Relaxed structures: R-3m B6P(01-12) on Cmcm Ta3N5(001)

2 cells of B6P(01-12) on 3 of Ta3N5(001), with [2-201] along [310]; the film is strained by −2.2% and −2.7% in the plane and +0.9% along its normal. The learned potential PET-MAD placed the film on the substrate, for up to three pairs of terminations. DFT then relaxed up to 6 Å on each side of the interface, with the rest of the substrate held and the rest of the film rigid, and the same atoms of each slab alone.

The interface (120 B, 75 N, 20 P and 45 Ta atoms), relaxed in r2SCAN+rVV10:
260
Lattice="5.811 5.1202 0 -5.811 5.1202 0 0 0 57.6" pbc="T T F"
N -1.94 2.02 6.774
N 1.934 2.02 6.774
N -0.003 7.14 6.774
Ta -0.003 1.461 7.04
Ta -1.94 6.581 7.04
Ta 1.934 6.581 7.04
N -1.939 4.817 7.497
N 1.935 4.817 7.497
N -0.002 9.937 7.497
Ta -1.938 3.241 8.6
Ta 1.936 3.241 8.6
Ta -0.001 8.361 8.6
N -0.001 2.507 8.709
N -1.938 7.627 8.709
N 1.936 7.627 8.709
N -1.935 4.658 10.107
N 1.939 4.658 10.107
N 0.002 9.778 10.107
N -1.938 1.987 10.511
N 1.937 1.987 10.511
N -0.001 7.107 10.511
Ta 0.002 1.381 10.709
Ta -1.935 6.501 10.709
Ta 1.939 6.501 10.709
Ta -1.937 3.752 11.921
Ta 1.937 3.752 11.921
Ta 0 8.872 11.921
N 0 3.158 12.061
N -1.937 8.278 12.061
N 1.937 8.278 12.061
N 0 0.482 12.529
N -1.937 5.602 12.529
N 1.937 5.602 12.529
Ta 0 2.016 13.873
N -1.937 2.694 13.873
N 1.937 2.694 13.873
Ta -1.937 7.136 13.873
Ta 1.937 7.136 13.873
N 0 7.814 13.873
N 0 0.482 15.217
N -1.937 5.602 15.217
N 1.937 5.602 15.217
N 0 3.158 15.684
N -1.937 8.278 15.684
N 1.937 8.278 15.684
Ta -1.937 3.752 15.824
Ta 1.937 3.752 15.824
Ta 0 8.872 15.824
Ta 0 1.369 17.057
Ta -1.937 6.489 17.057
Ta 1.937 6.489 17.057
N -1.937 1.963 17.197
N 1.937 1.963 17.197
N 0 7.083 17.197
N -1.937 4.639 17.665
N 1.937 4.639 17.665
N 0 9.759 17.665
N 0 2.426 19.009
Ta -1.937 3.104 19.009
Ta 1.937 3.104 19.009
N -1.937 7.547 19.009
N 1.937 7.547 19.009
Ta 0 8.224 19.009
N -1.937 4.639 20.353
N 1.937 4.639 20.353
N 0 9.759 20.353
N -1.937 1.963 20.82
N 1.937 1.963 20.82
N 0 7.083 20.82
Ta 0 1.369 20.96
Ta -1.937 6.489 20.96
Ta 1.937 6.489 20.96
Ta -1.937 3.752 22.193
Ta 1.937 3.752 22.193
Ta 0 8.872 22.193
N 0 3.158 22.333
N -1.937 8.278 22.333
N 1.937 8.278 22.333
N 0 0.482 22.801
N -1.937 5.602 22.801
N 1.937 5.602 22.801
Ta 0 2.016 24.145
N -1.937 2.694 24.145
N 1.937 2.694 24.145
Ta -1.937 7.136 24.145
Ta 1.937 7.136 24.145
N 0 7.814 24.145
N 0 0.482 25.489
N -1.937 5.602 25.489
N 1.937 5.602 25.489
N 0 3.158 25.956
N -1.937 8.278 25.956
N 1.937 8.278 25.956
Ta -1.937 3.752 26.096
Ta 1.937 3.752 26.096
Ta 0 8.872 26.096
Ta -0.012 1.393 27.307
Ta -1.927 6.511 27.307
Ta 1.936 6.506 27.305
N 1.936 1.944 27.369
N -1.94 1.991 27.469
N 0.001 7.11 27.469
N 1.939 4.644 27.896
N -1.947 4.67 28.005
N 0.011 9.791 28.004
Ta 1.933 3.074 29.249
N 1.934 7.588 29.207
N -0.074 2.428 29.265
N -1.866 7.558 29.259
Ta -1.93 3.199 29.365
Ta -0.009 8.325 29.364
N -3.871 6.319 30.195
N 1.925 4.354 30.604
Ta 1.931 6.2 30.792
Ta 0.128 1.157 30.874
N -1.383 4.452 30.908
Ta -2.057 6.284 30.859
N -0.569 9.576 30.91
N -2.118 1.884 31.169
N 0.171 7.013 31.172
B -1.015 3.98 32.317
B -0.953 9.101 32.316
B -1.779 2.434 32.529
B -0.186 7.556 32.532
B -0.039 2.508 32.62
B -1.928 7.627 32.613
P -3.899 5.037 33.003
P 1.919 5.062 33.082
B -2.394 3.931 33.414
B 0.397 4 33.411
B 3.442 3.999 33.406
B 0.419 9.048 33.423
B -0.95 1.465 33.795
B -1.022 6.584 33.793
B -1.018 4.898 33.897
B 4.854 4.897 33.899
B -2.365 2.399 34.214
B 0.391 7.517 34.221
B 0.408 2.461 34.269
B -2.382 7.579 34.26
P -3.892 6.549 34.621
P 1.92 6.549 34.649
B -1.934 3.862 35.13
B -0.076 3.899 35.145
B 3.908 3.894 35.144
B -0.047 8.982 35.133
B -0.991 2.407 35.289
B -0.988 7.525 35.289
B -3.888 5.775 36.342
B -4.813 4.297 36.438
B -2.98 4.289 36.44
B 0.989 4.309 36.442
B 2.84 4.3 36.444
B 1.923 5.78 36.358
P -0.988 1.611 37.014
P -0.99 6.73 37.014
B 0.564 0.634 37.381
B -2.528 5.731 37.389
B 3.283 5.731 37.389
B 0.564 5.754 37.381
B 1.906 3.251 37.666
B 1.906 8.371 37.666
B -3.888 6.701 37.872
B 1.923 6.701 37.872
B -2.543 4.198 38.163
B 0.544 4.221 38.153
B 3.268 4.198 38.163
B 0.544 9.341 38.153
P -0.996 3.223 38.526
P -0.996 8.343 38.526
B -4.817 5.663 39.096
B -2.978 5.658 39.097
B 0.994 5.663 39.096
B 2.834 5.658 39.097
B -3.912 4.188 39.212
B 1.899 4.188 39.212
B -0.975 2.43 40.256
B -0.975 7.551 40.256
B -0.07 0.955 40.376
B -1.915 6.083 40.371
B -0.07 6.075 40.376
B 3.896 6.083 40.371
P 1.918 3.392 40.939
P 1.918 8.512 40.939
B -2.342 2.421 41.309
B 0.377 2.398 41.317
B -2.342 7.542 41.309
B 0.377 7.518 41.317
B -1 5.038 41.594
B 4.811 5.038 41.594
B -0.982 3.368 41.8
B -0.982 8.488 41.8
B 0.362 0.865 42.091
B -2.361 6.008 42.081
B 0.362 5.985 42.091
B 3.45 6.008 42.081
P -3.901 5.01 42.454
P 1.91 5.009 42.454
B -1.911 2.329 43.024
B -0.072 2.325 43.026
B -1.911 7.45 43.024
B -0.072 7.445 43.026
B -1.007 5.975 43.14
B 4.804 5.975 43.14
B -3.881 4.218 44.184
B 1.93 4.218 44.184
B -2.976 2.742 44.304
B 0.99 2.75 44.299
B 2.835 2.742 44.304
B 0.99 7.87 44.299
P -0.988 5.179 44.867
P 4.823 5.179 44.867
B -2.528 4.185 45.246
B 0.564 4.208 45.237
B 3.283 4.185 45.246
B 0.564 9.328 45.237
B 1.906 1.705 45.522
B 1.906 6.825 45.522
B -3.888 5.155 45.728
B 1.923 5.155 45.728
B -2.543 2.652 46.019
B 0.544 2.675 46.009
B -2.543 7.772 46.019
B 0.544 7.795 46.009
P -0.994 1.67 46.387
P -0.994 6.79 46.387
B -2.972 4.104 46.95
B 0.989 4.111 46.948
B 2.839 4.104 46.95
B 0.989 9.231 46.948
B 1.906 2.643 47.05
B 1.906 7.763 47.05
B -0.99 5.975 48.116
B 4.821 5.975 48.116
B -1.915 4.502 48.239
B -0.069 4.503 48.24
B 3.896 4.502 48.239
B -0.069 9.624 48.24
P 1.912 1.888 48.78
P 1.912 7.008 48.78
B 0.421 0.835 49.133
B -2.403 5.955 49.131
B 0.421 5.955 49.133
B 3.408 5.955 49.131
B -0.993 3.452 49.442
B -0.993 8.572 49.442
B -0.991 1.803 49.624
B -0.991 6.923 49.624
B -2.44 4.378 49.949
B 3.371 4.378 49.949
B 0.456 4.38 49.951
B 0.456 9.5 49.951
P 1.912 3.279 50.479
P 1.912 8.399 50.479
B -0.178 0.708 50.723
B -1.806 5.827 50.721
B -0.178 5.828 50.723
B 4.005 5.827 50.721
B -0.993 4.443 50.827
B 4.818 4.443 50.827

The strained slab of R-3m B6P(01-12) alone (120 B and 20 P atoms), relaxed in r2SCAN+rVV10:
140
Lattice="5.811 5.1202 0 -5.811 5.1202 0 0 0 32" pbc="T T F"
B -1.001 3.875 6.833
B -1.002 8.995 6.833
B -1.798 2.511 6.98
B -0.204 2.511 6.982
B -1.798 7.631 6.98
B -0.204 7.632 6.982
P -3.908 5.078 7.207
P 1.903 5.078 7.207
B -2.445 3.963 7.723
B 0.441 3.963 7.724
B 3.366 3.963 7.723
B 0.441 9.084 7.724
B -1.002 1.421 8.102
B -1.002 6.542 8.102
B -1.003 4.886 8.241
B 4.808 4.886 8.241
B -2.414 2.391 8.568
B 0.41 2.39 8.571
B -2.414 7.511 8.568
B 0.41 7.511 8.571
P -3.906 6.463 8.908
P 1.905 6.464 8.908
B -1.924 3.842 9.456
B -0.083 3.844 9.456
B 3.887 3.842 9.456
B -0.083 8.964 9.456
B -1.003 2.381 9.597
B -1.003 7.501 9.597
B -3.901 5.729 10.644
B 1.91 5.729 10.644
B -4.829 4.259 10.748
B 0.982 4.259 10.748
B -2.991 4.251 10.751
B 2.821 4.251 10.751
P -1.002 1.568 11.313
P -1.002 6.688 11.313
B 0.551 0.591 11.682
B -2.541 5.688 11.691
B 0.551 5.711 11.682
B 3.27 5.688 11.691
B 1.893 3.208 11.967
B 1.893 8.328 11.967
B -3.901 6.658 12.173
B 1.91 6.658 12.173
B -2.556 4.155 12.465
B 0.531 4.178 12.455
B 3.255 4.155 12.465
B 0.531 9.298 12.455
P -1.009 3.179 12.828
P -1.009 8.3 12.828
B -4.83 5.62 13.398
B -2.99 5.615 13.399
B 0.981 5.62 13.398
B 2.821 5.615 13.399
B -3.925 4.145 13.514
B 1.886 4.145 13.514
B -0.988 2.387 14.558
B -0.988 7.508 14.558
B -0.083 0.912 14.678
B -1.928 6.04 14.673
B -0.083 6.032 14.678
B 3.883 6.04 14.673
P 1.905 3.349 15.241
P 1.905 8.469 15.241
B -2.355 2.378 15.61
B 0.364 2.354 15.619
B -2.355 7.498 15.61
B 0.364 7.475 15.619
B -1.012 4.995 15.895
B 4.799 4.995 15.895
B -0.995 3.325 16.101
B -0.995 8.445 16.101
B 0.349 0.821 16.393
B 0.35 5.942 16.393
B -2.374 5.965 16.383
B 3.437 5.965 16.383
P -3.914 4.966 16.756
P 1.897 4.966 16.756
B -1.924 2.286 17.326
B -0.085 2.282 17.327
B -1.924 7.407 17.326
B -0.085 7.402 17.327
B -1.02 5.932 17.442
B 4.792 5.932 17.442
B -3.894 4.174 18.486
B 1.917 4.174 18.486
B -2.989 2.699 18.606
B 0.977 2.707 18.601
B 2.822 2.699 18.606
B 0.977 7.827 18.601
P -1.001 5.136 19.169
P 4.81 5.136 19.169
B -2.541 4.142 19.547
B 3.27 4.142 19.547
B 0.551 4.165 19.538
B 0.551 9.285 19.538
B -3.918 6.782 19.823
B 1.893 6.782 19.823
B -3.901 5.112 20.029
B 1.91 5.112 20.029
B -2.556 2.608 20.321
B 0.531 2.632 20.311
B -2.556 7.729 20.321
B 0.531 7.752 20.311
P -1.007 1.627 20.689
P -1.007 6.747 20.689
B 0.976 4.068 21.249
B 0.976 9.188 21.249
B -2.985 4.061 21.251
B 2.826 4.061 21.251
B 1.893 2.6 21.351
B 1.893 7.72 21.351
B -1.003 5.931 22.417
B 4.808 5.931 22.417
B -1.928 4.459 22.54
B -0.082 4.46 22.542
B 3.883 4.459 22.54
B -0.082 9.581 22.542
P 1.899 1.845 23.081
P 1.899 6.965 23.081
B 0.408 0.792 23.435
B -2.416 5.912 23.433
B 0.408 5.912 23.435
B 3.395 5.912 23.433
B -1.006 3.409 23.744
B -1.006 8.529 23.744
B -1.004 1.76 23.925
B -1.004 6.88 23.925
B -2.453 4.335 24.25
B 3.358 4.335 24.25
B 0.443 4.337 24.253
B 0.443 9.457 24.253
P 1.899 3.236 24.78
P 1.899 8.356 24.78
B -0.191 0.665 25.025
B -1.819 5.784 25.023
B -0.191 5.785 25.025
B 3.992 5.784 25.023
B -1.006 4.399 25.128
B 4.805 4.399 25.128
